Relaxed structures from a DFT study of an O vacancy near the interface of amorphous HfO2 on amorphous InGaZn4O7

They can include metastable forms and reference structures, such as a clean host or a free molecule. Learned potentials proposed many of the starting structures, and made any amorphous part.

A reaction's end (Ga11H2Hf40In11O156Zn44, charge +2), relaxed in r2SCAN:
264
Lattice="11 0 0 0 11 0 0 0 26.5684" pbc="T T T"
O 4.365 8.581 0.197
O 10.947 7.081 0.53
O 2.884 6.458 0.734
In 1.46 2.493 0.813
O 6.771 8.942 0.913
O 9.729 9.462 0.891
Zn 0.183 10.739 1.031
Zn 7.31 7.072 1.062
O 6.164 5.518 1.332
Zn 5.933 1.742 1.368
O 1.19 4.441 1.469
Zn 2.821 8.361 1.463
In 7.996 10.483 1.57
O 5.146 10.941 1.56
O 1.82 9.936 1.705
O 10.873 1.536 2.017
Zn 4.437 6.017 1.975
Zn 10.17 7.897 2.127
Zn 3.326 0.052 2.206
O 7.819 1.382 2.379
O 2.625 1.893 2.472
Zn 5.506 9.101 2.475
O 5.451 3.176 2.57
O 8.918 4.09 2.653
Zn 6.946 4.331 2.681
O 8.442 7.197 2.739
Ga 9.321 2.329 2.76
Zn 1.59 5.545 2.899
O 4.222 7.753 2.935
Zn 1.031 1.759 3.65
O 3.387 5.343 3.611
O 0.145 6.612 3.565
O 7.055 9.897 3.567
In 3.822 3.149 3.75
O 10.171 9.21 4.043
In 9.091 5.665 4.076
O 4.011 10.648 4.081
Zn 5.866 0.244 4.329
Zn 8.14 8.515 4.272
O 10.038 1.893 4.506
O 7.133 4.891 4.607
O 2.204 8.371 4.641
Ga 3.62 7.004 4.663
Zn 10.265 10.972 4.703
Ga 0.407 8.002 4.758
O 2.032 3.079 4.925
O 5.173 2.027 5.042
O 1.288 0.288 5.232
Ga 2.773 10.042 5.217
Zn 6.438 3.382 5.484
O 8.325 7.188 5.643
O 5.084 7.377 5.728
O 10.153 4.966 5.778
Zn 1.121 4.724 5.899
Zn 9.634 3.092 6.099
Zn 6.564 6.142 6.092
O 2.481 6.09 6.199
Ga 1.636 1.835 6.3
O 6.203 10.814 6.352
O 0.165 7.812 6.567
O 9.421 10.859 6.587
Zn 4.818 1.275 6.77
O 7.849 2.49 6.762
Zn 5.438 8.978 6.751
O 5.384 4.508 6.865
O 3.366 9.511 6.932
O 0.442 3.016 7.011
H 10.013 0.492 7.066
Ga 7.676 0.642 7.09
In 9.476 6.543 7.316
O 2.965 1.196 7.371
Zn 3.768 5.33 7.492
Zn 2.078 7.722 7.506
Zn 10.484 9.363 7.553
H 0.217 0.674 7.852
O 7.639 5.572 7.956
In 6.597 3.721 8.449
O 6.381 8.388 8.368
Ga 2.701 10.561 8.442
O 5.328 2.018 8.489
O 1.23 9.364 8.598
O 10.695 5.582 8.717
Zn 0.687 3.933 8.767
O 3.448 6.998 8.828
O 9.399 8.357 8.799
O 7.754 0.339 8.851
O 2.659 4.195 8.854
Zn 3.393 2.425 9.205
Ga 0.285 1.034 9.409
Zn 4.673 8.404 9.476
In 6.795 6.527 9.622
O 4.173 10.281 9.611
Zn 5.677 0.678 9.835
O 2.088 0.861 9.802
In 7.718 9.408 9.843
O 10.705 2.677 9.86
O 5.361 4.972 9.987
O 7.391 3.21 10.425
In 3.294 5.575 10.442
In 10.973 9.031 10.415
O 10.164 10.963 10.362
Zn 8.276 1.438 10.483
Ga 10.326 5.988 10.451
O 8.48 6.191 10.882
O 6.087 8.059 10.875
O 4.194 2.096 10.996
O 0.652 7.162 10.951
O 6.923 0.037 11.16
Zn 5.61 3.455 11.382
In 3.312 0.004 11.548
O 8.987 8.941 11.52
Zn 8.465 4.346 11.661
O 10.463 4.633 11.724
Zn 10.809 2.697 11.807
O 1.581 9.799 11.865
O 2.341 4.591 12.046
O 3.747 6.938 12.06
Zn 2.103 7.973 12.173
O 9.108 1.671 12.309
Zn 9.435 10.72 12.257
Zn 2.806 2.679 12.4
Zn 8.331 7.45 12.571
Ga 5.186 7.989 12.612
O 4.713 9.78 12.593
O 1.054 1.843 12.967
Zn 6.376 10.823 13.002
Zn 0.547 5.486 13.116
O 5.15 4.056 13.167
O 3.719 0.994 13.425
O 6.582 7.051 13.412
O 8.194 4.148 13.566
Zn 3.48 5.136 13.619
Zn 1.036 10.919 13.726
O 6.555 1.663 13.806
O 1.402 7.14 13.751
Ga 8.285 2.321 13.895
O 9.585 6.688 13.877
O 10.225 10.007 13.868
Zn 6.492 5.12 13.986
Zn 10.762 8.16 14.346
O 7.183 9.601 14.285
O 2.963 3.238 14.4
O 10.931 4.282 14.637
Zn 4.08 10.292 14.604
Hf 4.815 2.269 14.696
O 4.539 8.217 14.69
O 2.188 9.742 14.847
Hf 1.152 2.721 14.998
O 9.335 1.541 15.187
Hf 9.284 5.285 15.354
O 3.105 5.779 15.434
Hf 2.592 7.736 15.409
Hf 8.76 10.343 15.38
Hf 6.527 7.862 15.535
O 1.006 0.882 15.611
O 7.273 5.913 15.621
O 4.762 0.692 15.998
O 5.11 3.789 16.037
O 0.662 7.93 16.148
O 8.489 8.355 16.112
O 8.203 3.769 16.221
O 7.542 0.472 16.543
O 10.278 10.001 16.61
O 1.839 3.341 16.818
Hf 1.332 10.291 16.878
O 5.368 6.57 17.01
O 5.884 9.108 17.009
Hf 3.389 4.67 17.132
O 9.819 6.03 17.139
Hf 8.738 2.081 17.224
O 2.922 8.792 17.165
Hf 6.601 4.717 17.379
Hf 10.118 8.036 17.47
Hf 5.846 0.075 17.663
O 1.955 0.711 18.092
O 10.242 3.516 18.072
Hf 4.475 7.924 18.19
O 10.151 1.026 18.294
O 7.239 2.86 18.326
O 2.973 6.248 18.342
Hf 0.906 2.313 18.516
O 4.882 4.269 18.501
O 0.359 9.382 18.633
O 7.674 5.815 18.745
O 8.763 8.653 18.926
O 7.48 0.271 19.008
O 4.73 9.878 18.963
O 5.089 1.486 19.21
O 2.304 3.803 19.236
Hf 9.553 5.109 19.192
O 0.276 6.834 19.33
Hf 9.348 10.602 19.56
O 5.613 7.408 19.843
Hf 4.177 3.221 20.085
Hf 1.826 5.663 20.108
Hf 7.188 1.969 20.31
Hf 7.645 7.678 20.294
O 8.629 3.622 20.389
Hf 1.053 8.756 20.38
O 0.609 1.985 20.514
O 2.38 10.299 20.552
Hf 4.341 10.956 20.555
O 2.718 7.551 20.68
O 10.925 4.664 20.751
O 8.961 1.101 20.853
O 8.956 6.388 20.946
O 10.855 10.319 21.048
O 5.886 3.398 21.113
O 3.316 1.658 21.173
O 3.571 4.992 21.21
O 8.322 9.499 21.294
O 6.144 0.5 21.44
Hf 9.991 2.721 21.564
Hf 4.669 7.344 21.682
Hf 1.567 0.704 21.819
O 4.684 9.418 21.891
O 10.937 7.954 22.07
O 6.686 7.958 22.172
O 1.391 5.902 22.339
Hf 10.197 5.87 22.471
O 7.839 2.496 22.693
O 5.725 5.856 22.685
Hf 6.556 10.012 22.718
Hf 9.85 9.838 22.831
O 10.823 1.113 22.946
O 1.712 3.221 22.942
Hf 6.525 4.033 22.974
O 1.634 9.691 22.982
Hf 2.942 4.638 23.146
O 10.282 3.904 23.211
O 8.257 5.446 23.449
O 3.565 7.267 23.395
Hf 1.538 7.69 23.443
O 4.608 3.439 23.632
O 8.25 10.832 23.593
O 2.361 0.969 23.767
O 8.829 8.209 23.77
Hf 7.081 7.04 24.091
O 5.695 0.555 24.252
Hf 0.51 2.437 24.465
O 10.969 6.675 24.49
O 6.02 8.854 24.531
Hf 7.74 1.481 24.648
O 10.764 9.644 24.723
Hf 4.043 1.846 24.846
Zn 9.1 4.104 24.892
O 2.483 5.631 24.893
O 7.148 3.542 24.987
Hf 1.82 10.404 24.955
O 9.524 2.047 25.117
O 5.574 6.102 25.298
O 2.129 8.393 25.289
Hf 3.883 7.138 25.497
O 2.363 2.892 25.561
Hf 9.844 8.059 25.612
O 10.943 4.061 25.735
O 3.628 10.983 25.783
O 8.183 6.966 25.904
O 0.818 0.833 26.055
Hf 5.527 10.152 26.068
Zn 5.864 4.368 26.263
Hf 1.043 5.599 26.34
O 7.216 0.416 26.368
O 5.049 2.585 26.393

A reaction's end (Ga11H2Hf40In11O156Zn44, charge +2), relaxed in r2SCAN:
264
Lattice="11 0 0 0 11 0 0 0 26.5684" pbc="T T T"
O 4.367 8.56 0.196
O 10.942 7.092 0.566
O 2.875 6.442 0.742
In 1.441 2.507 0.801
O 6.769 8.921 0.92
O 9.711 9.471 0.883
Zn 0.167 10.745 1.012
Zn 7.334 7.068 1.078
O 6.181 5.525 1.338
Zn 5.923 1.738 1.391
Zn 2.812 8.352 1.449
O 1.157 4.446 1.475
O 5.142 10.932 1.548
In 7.975 10.475 1.579
O 1.811 9.928 1.669
O 10.86 1.525 1.987
Zn 4.446 6.007 1.968
Zn 3.316 0.046 2.178
Zn 10.222 7.976 2.172
O 7.795 1.371 2.378
O 2.612 1.884 2.447
O 5.432 3.21 2.547
Zn 5.492 9.094 2.474
O 8.886 4.048 2.604
Zn 6.927 4.348 2.712
Ga 9.312 2.29 2.754
O 8.483 7.194 2.775
Zn 1.626 5.541 2.89
O 4.206 7.746 2.927
Zn 1.018 1.696 3.629
O 3.413 5.321 3.604
O 0.178 6.57 3.617
O 7.016 9.876 3.565
In 3.813 3.115 3.744
In 9.186 5.602 3.966
O 10.224 9.172 3.995
O 3.973 10.68 4.074
Zn 8.171 8.537 4.254
Zn 5.842 0.203 4.389
O 10.055 1.9 4.486
O 7.215 5.001 4.635
Ga 3.63 6.987 4.647
O 2.203 8.342 4.666
Ga 0.405 7.979 4.822
Zn 10.217 10.946 4.818
O 2.023 3.023 4.915
O 5.223 2.079 5.018
O 1.254 0.257 5.199
Ga 2.747 10.035 5.201
Zn 6.472 3.457 5.471
O 10.137 4.918 5.733
O 5.069 7.389 5.731
Zn 1.144 4.641 5.843
O 8.338 7.457 5.883
Zn 9.624 3.001 6.108
O 2.464 6.032 6.149
Zn 6.586 6.215 6.137
Ga 1.574 1.777 6.296
O 8.993 10.656 6.252
O 6.046 10.838 6.405
O 0.108 7.863 6.64
Zn 4.804 1.379 6.751
O 7.814 2.51 6.769
Zn 5.342 8.985 6.82
O 5.413 4.541 6.858
O 3.274 9.486 6.936
Ga 7.649 0.625 7.016
O 0.438 3.022 7.001
Zn 9.163 8.972 7.026
O 2.962 1.192 7.317
In 9.571 6.319 7.292
Zn 2.095 7.624 7.42
Zn 3.784 5.33 7.475
H 0.166 0.577 7.74
O 7.682 5.545 7.945
H 0.7 9.377 7.887
O 6.27 8.362 8.414
Ga 2.774 10.602 8.429
O 5.262 2.081 8.508
In 6.605 3.722 8.451
O 3.435 6.951 8.728
O 1.278 9.323 8.669
O 7.643 0.336 8.808
Zn 0.724 3.882 8.782
O 10.771 5.55 8.76
O 9.221 8.323 8.817
O 2.666 4.202 8.877
Zn 3.359 2.427 9.221
Ga 0.244 0.99 9.262
In 6.851 6.562 9.597
O 4.189 10.271 9.628
Zn 5.707 0.67 9.735
O 2.065 0.856 9.733
Zn 4.578 8.323 9.675
O 10.694 2.628 9.816
In 7.597 9.448 9.907
O 5.399 5.012 10.005
In 10.749 9.014 10.269
O 10.112 10.996 10.314
Zn 8.305 1.422 10.445
O 7.398 3.196 10.423
In 3.325 5.601 10.42
Ga 10.344 5.968 10.482
O 8.504 6.156 10.888
O 0.568 7.256 10.922
O 6.227 8.079 10.937
O 4.12 2.156 11.029
O 6.893 0.114 11.162
Zn 5.607 3.453 11.371
In 3.325 0.05 11.549
O 3.738 7.387 11.538
O 8.947 8.982 11.537
Zn 8.5 4.313 11.653
O 10.535 4.606 11.722
Zn 10.819 2.645 11.751
O 1.548 9.941 11.89
O 2.461 4.736 12.141
Zn 2.011 8.088 12.084
O 9.119 1.671 12.306
Zn 9.501 10.736 12.258
Zn 2.794 2.731 12.421
Zn 8.291 7.454 12.548
Ga 5.168 8.033 12.607
O 4.747 9.839 12.615
O 1.061 1.895 12.971
Zn 6.413 10.845 13.009
Zn 0.64 5.46 13.111
O 5.167 4.033 13.187
O 3.732 1.017 13.446
O 6.54 7.024 13.396
O 8.226 4.143 13.558
O 1.454 7.166 13.677
Zn 1.063 10.911 13.699
O 6.584 1.66 13.85
Zn 3.524 5.014 13.81
Ga 8.313 2.319 13.899
O 9.559 6.699 13.862
O 10.233 10.004 13.879
Zn 6.523 5.107 13.965
Zn 10.767 8.144 14.293
O 7.186 9.577 14.28
O 2.949 3.204 14.441
O 10.958 4.313 14.639
O 4.515 8.146 14.603
Zn 4.08 10.299 14.581
Hf 4.829 2.241 14.717
O 2.211 9.745 14.864
Hf 1.119 2.703 15.013
O 9.366 1.549 15.194
Hf 9.293 5.292 15.338
Hf 2.579 7.73 15.381
Hf 8.766 10.321 15.38
O 3.058 5.767 15.511
Hf 6.527 7.845 15.513
O 1 0.855 15.596
O 7.276 5.903 15.61
O 4.767 0.672 16.009
O 5.08 3.785 16.055
O 0.642 7.905 16.098
O 8.478 8.344 16.119
O 8.21 3.769 16.216
O 7.555 0.46 16.541
O 10.276 9.985 16.62
O 1.817 3.314 16.832
Hf 1.335 10.274 16.869
O 5.377 6.558 17.005
O 5.852 9.098 16.965
O 9.819 6.017 17.138
Hf 8.748 2.078 17.219
Hf 3.366 4.637 17.2
O 2.915 8.749 17.153
Hf 6.599 4.705 17.371
Hf 10.122 8.019 17.461
Hf 5.854 0.053 17.662
O 1.953 0.691 18.086
O 10.242 3.5 18.076
Hf 4.475 7.901 18.18
O 10.15 1.009 18.298
O 7.238 2.836 18.316
O 2.989 6.235 18.398
Hf 0.9 2.288 18.524
O 4.893 4.25 18.524
O 0.38 9.343 18.621
O 7.673 5.795 18.744
O 8.771 8.627 18.928
O 7.476 0.239 19.012
O 4.739 9.853 18.958
O 5.092 1.465 19.211
O 2.316 3.791 19.228
Hf 9.554 5.095 19.195
O 0.277 6.804 19.342
Hf 9.343 10.581 19.56
O 5.609 7.391 19.846
Hf 4.183 3.199 20.104
Hf 1.821 5.64 20.14
Hf 7.188 1.949 20.303
Hf 7.645 7.657 20.297
O 8.629 3.6 20.384
Hf 1.05 8.734 20.383
O 0.609 1.966 20.519
O 2.381 10.277 20.553
Hf 4.344 10.93 20.553
O 2.697 7.526 20.734
O 10.921 4.641 20.761
O 8.959 1.081 20.851
O 8.952 6.365 20.952
O 10.852 10.294 21.044
O 5.893 3.374 21.121
O 3.319 1.632 21.173
O 3.567 4.958 21.233
O 8.322 9.478 21.294
O 6.145 0.481 21.44
Hf 9.985 2.702 21.57
Hf 4.673 7.321 21.69
Hf 1.57 0.684 21.823
O 4.688 9.396 21.89
O 10.934 7.927 22.078
O 6.69 7.937 22.176
O 1.383 5.866 22.364
Hf 10.19 5.852 22.483
O 7.85 2.482 22.698
O 5.736 5.836 22.688
Hf 6.56 9.994 22.718
Hf 9.856 9.817 22.837
O 10.823 1.088 22.948
O 1.708 3.184 22.931
Hf 6.529 4.012 22.983
O 1.624 9.67 22.984
O 10.283 3.883 23.218
Hf 2.933 4.6 23.168
O 3.574 7.247 23.406
Hf 1.546 7.667 23.443
O 8.264 5.429 23.46
O 4.612 3.416 23.635
O 8.255 10.815 23.589
O 2.373 0.94 23.764
O 8.832 8.194 23.781
Hf 7.086 7.023 24.099
O 5.699 0.534 24.251
Hf 0.509 2.414 24.464
O 10.972 6.665 24.515
O 6.026 8.834 24.532
Hf 7.744 1.458 24.652
O 10.763 9.635 24.733
Hf 4.049 1.823 24.853
Zn 9.104 4.082 24.903
O 2.48 5.612 24.905
O 7.152 3.522 24.993
Hf 1.822 10.385 24.958
O 9.527 2.03 25.125
O 5.577 6.079 25.303
O 2.13 8.371 25.29
O 2.37 2.878 25.548
Hf 3.885 7.114 25.501
Hf 9.841 8.056 25.631
O 10.954 4.046 25.741
O 3.631 10.962 25.783
O 8.188 6.949 25.913
O 0.824 0.828 26.042
Hf 5.53 10.133 26.066
Zn 5.875 4.351 26.277
Hf 1.027 5.61 26.345
O 7.223 0.386 26.359
O 5.058 2.567 26.395

A reaction's end (Ga11H2Hf40In11O156Zn44, charge +2), relaxed in r2SCAN:
264
Lattice="11 0 0 0 11 0 0 0 26.5684" pbc="T T T"
O 4.377 8.552 0.177
O 10.956 7.085 0.57
O 2.892 6.437 0.705
In 1.529 2.482 0.79
O 6.78 8.925 0.92
O 9.726 9.47 0.892
Zn 0.183 10.744 1.011
Zn 7.356 7.062 1.101
O 6.193 5.509 1.33
Zn 5.941 1.72 1.375
O 1.227 4.422 1.443
Zn 2.829 8.342 1.437
In 7.993 10.474 1.588
O 5.159 10.913 1.587
O 1.822 9.915 1.672
Zn 4.449 5.985 1.934
O 10.895 1.543 1.962
Zn 3.332 0.005 2.214
Zn 10.195 7.94 2.175
O 7.838 1.382 2.359
O 2.641 1.854 2.463
Zn 5.539 9.066 2.495
O 5.47 3.169 2.559
O 8.936 4.084 2.647
Ga 9.345 2.321 2.73
Zn 6.968 4.317 2.682
O 8.47 7.204 2.772
Zn 1.591 5.489 2.911
O 4.239 7.722 2.907
Zn 1.019 1.68 3.615
O 3.417 5.3 3.559
O 7.062 9.874 3.591
In 3.836 3.116 3.733
O 0.173 6.521 3.651
O 10.262 9.152 3.981
In 9.111 5.645 4.088
O 3.974 10.6 4.108
Zn 5.828 0.171 4.376
Zn 8.218 8.561 4.35
O 10.063 1.869 4.463
O 7.15 4.876 4.612
Ga 3.662 6.947 4.608
O 2.235 8.296 4.657
Ga 0.43 7.956 4.797
Zn 10.198 10.933 4.775
O 2.022 3.049 4.891
O 5.175 2.004 5.024
O 1.264 0.239 5.205
Ga 2.731 9.993 5.236
Zn 6.475 3.336 5.46
O 8.394 7.159 5.66
O 5.075 7.333 5.739
Zn 1.1 4.65 5.825
O 10.157 4.886 5.807
Zn 9.617 2.995 6.077
O 2.508 5.959 6.112
Zn 6.593 6.116 6.103
Ga 1.659 1.784 6.237
O 9.117 10.503 6.304
O 6.07 10.763 6.394
O 7.821 2.389 6.734
O 0.251 7.874 6.652
Zn 4.849 1.321 6.787
Zn 5.399 8.919 6.804
O 5.425 4.459 6.866
Ga 7.713 0.47 6.986
O 0.421 2.843 7.033
O 3.174 9.412 6.998
O 2.984 1.165 7.309
In 9.529 6.517 7.325
Zn 2.179 7.582 7.296
Zn 10.29 9.481 7.426
Zn 3.798 5.269 7.464
H 10.158 1.466 7.891
O 7.675 5.544 7.946
H 9.717 0.936 8.182
In 6.665 3.67 8.425
O 6.298 8.311 8.411
Ga 2.71 10.63 8.421
O 5.3 2.037 8.535
O 0.808 10.255 8.566
Zn 0.721 3.861 8.726
O 10.714 5.506 8.703
O 3.419 6.956 8.711
O 7.644 0.256 8.795
O 9.397 8.377 8.798
O 2.677 4.202 8.858
Zn 3.474 2.498 9.287
In 6.81 6.507 9.603
Zn 4.594 8.316 9.647
O 4.167 10.237 9.591
Zn 5.747 0.57 9.703
Ga 0.444 0.879 9.661
O 2.263 0.967 9.858
O 10.897 2.584 9.894
In 7.672 9.377 9.864
O 5.38 4.978 10.015
O 7.451 3.189 10.407
In 3.304 5.608 10.406
Ga 10.37 5.991 10.422
In 10.815 9.079 10.368
O 10.033 0.054 10.465
Zn 8.299 1.392 10.495
O 0.656 7.258 10.8
O 8.523 6.171 10.852
O 6.253 8.066 10.924
O 4.21 2.193 11.102
O 6.931 0.062 11.166
Zn 5.664 3.474 11.397
O 3.769 7.382 11.531
In 3.395 0.057 11.556
Zn 8.518 4.339 11.644
O 8.98 8.952 11.552
O 10.54 4.651 11.701
Zn 10.784 2.7 11.832
O 1.541 9.933 11.791
O 2.459 4.74 12.135
Zn 2.045 8.081 12.057
O 9.102 1.699 12.372
Zn 2.803 2.733 12.409
Zn 9.384 10.726 12.352
Zn 8.31 7.422 12.53
Ga 5.202 8.036 12.589
O 4.783 9.84 12.605
O 1.073 1.878 12.972
Zn 6.436 10.858 13.026
Zn 0.648 5.468 13.104
O 5.182 4.053 13.212
O 6.569 7.045 13.4
O 3.727 0.991 13.471
O 8.222 4.166 13.547
O 1.458 7.181 13.642
Zn 1.063 10.928 13.692
Zn 3.528 5.013 13.802
O 6.581 1.672 13.873
O 9.582 6.696 13.85
O 10.247 10.009 13.914
Ga 8.303 2.348 13.957
Zn 6.523 5.133 13.979
Zn 10.772 8.143 14.309
O 7.224 9.608 14.308
O 2.949 3.202 14.423
O 10.958 4.298 14.611
O 4.542 8.166 14.596
Zn 4.092 10.293 14.591
Hf 4.822 2.25 14.729
O 2.204 9.743 14.813
Hf 1.125 2.697 15.018
O 9.385 1.56 15.228
Hf 9.293 5.286 15.314
Hf 2.6 7.736 15.345
Hf 8.805 10.312 15.445
O 3.054 5.771 15.501
Hf 6.563 7.869 15.522
O 1.013 0.852 15.611
O 7.284 5.919 15.614
O 4.77 0.677 16.022
O 5.065 3.789 16.071
O 0.669 7.885 16.086
O 8.51 8.342 16.139
O 8.189 3.76 16.186
O 7.577 0.46 16.578
O 10.318 9.964 16.693
O 1.827 3.318 16.827
Hf 1.373 10.261 16.871
O 5.378 6.57 16.998
O 5.884 9.107 16.989
O 9.811 5.996 17.101
O 2.968 8.77 17.09
Hf 8.756 2.099 17.234
Hf 3.359 4.665 17.209
Hf 6.601 4.724 17.369
Hf 10.2 7.968 17.507
Hf 5.852 0.066 17.673
O 1.954 0.686 18.101
O 10.241 3.499 18.068
Hf 4.485 7.917 18.173
O 10.143 1.007 18.322
O 7.244 2.866 18.322
O 2.983 6.271 18.411
Hf 0.899 2.285 18.522
O 4.894 4.294 18.527
O 0.557 9.227 18.613
O 7.684 5.824 18.732
O 7.449 0.253 19.046
O 8.836 8.633 18.952
O 4.712 9.88 18.96
O 5.101 1.494 19.215
O 2.306 3.818 19.212
Hf 9.566 5.11 19.184
O 0.193 6.684 19.243
Hf 9.301 10.606 19.589
O 5.609 7.411 19.845
Hf 4.184 3.236 20.1
Hf 1.786 5.648 20.14
Hf 7.182 1.986 20.319
Hf 7.653 7.666 20.289
O 8.627 3.615 20.396
Hf 1.102 8.827 20.449
O 0.596 1.992 20.514
O 2.399 10.344 20.614
Hf 4.364 10.973 20.566
O 10.906 4.645 20.783
O 2.667 7.523 20.776
O 8.944 1.109 20.875
O 8.931 6.365 20.963
O 10.835 10.331 21.035
O 5.889 3.41 21.125
O 3.333 1.684 21.164
O 3.522 4.927 21.259
O 8.31 9.5 21.301
O 6.147 0.516 21.465
Hf 9.98 2.73 21.578
Hf 4.682 7.337 21.699
Hf 1.579 0.775 21.855
O 4.714 9.413 21.876
O 10.939 7.906 22.055
O 6.703 7.94 22.176
O 1.37 5.831 22.376
Hf 10.163 5.868 22.498
O 7.832 2.504 22.714
O 5.729 5.853 22.683
Hf 6.59 9.995 22.704
O 1.64 3.069 22.88
Hf 9.895 9.83 22.861
O 10.818 1.078 22.985
Hf 6.503 4.029 22.999
O 1.53 9.657 22.974
O 10.258 3.893 23.241
Hf 2.855 4.508 23.165
O 3.592 7.322 23.412
Hf 1.554 7.638 23.434
O 8.249 5.438 23.478
O 4.585 3.412 23.628
O 8.272 10.825 23.596
O 2.479 0.87 23.736
O 8.855 8.197 23.779
Hf 7.092 7.043 24.11
O 5.703 0.557 24.267
Hf 0.436 2.428 24.505
O 10.972 6.678 24.513
O 6.057 8.864 24.528
Hf 7.728 1.46 24.653
O 10.747 9.67 24.776
Hf 4.066 1.802 24.852
Zn 9.067 4.114 24.927
O 2.463 5.63 24.853
Hf 1.827 10.378 24.947
O 7.127 3.521 25.007
O 9.499 2.042 25.172
O 5.585 6.082 25.294
O 2.12 8.375 25.283
O 2.34 2.905 25.476
Hf 3.891 7.111 25.482
Hf 9.851 8.065 25.645
O 10.918 4.08 25.743
O 3.631 10.966 25.821
O 8.191 6.966 25.919
O 0.844 0.839 26.031
Hf 5.533 10.129 26.084
Zn 5.861 4.349 26.289
Hf 1.039 5.611 26.339
O 7.208 0.406 26.378
O 5.011 2.579 26.42
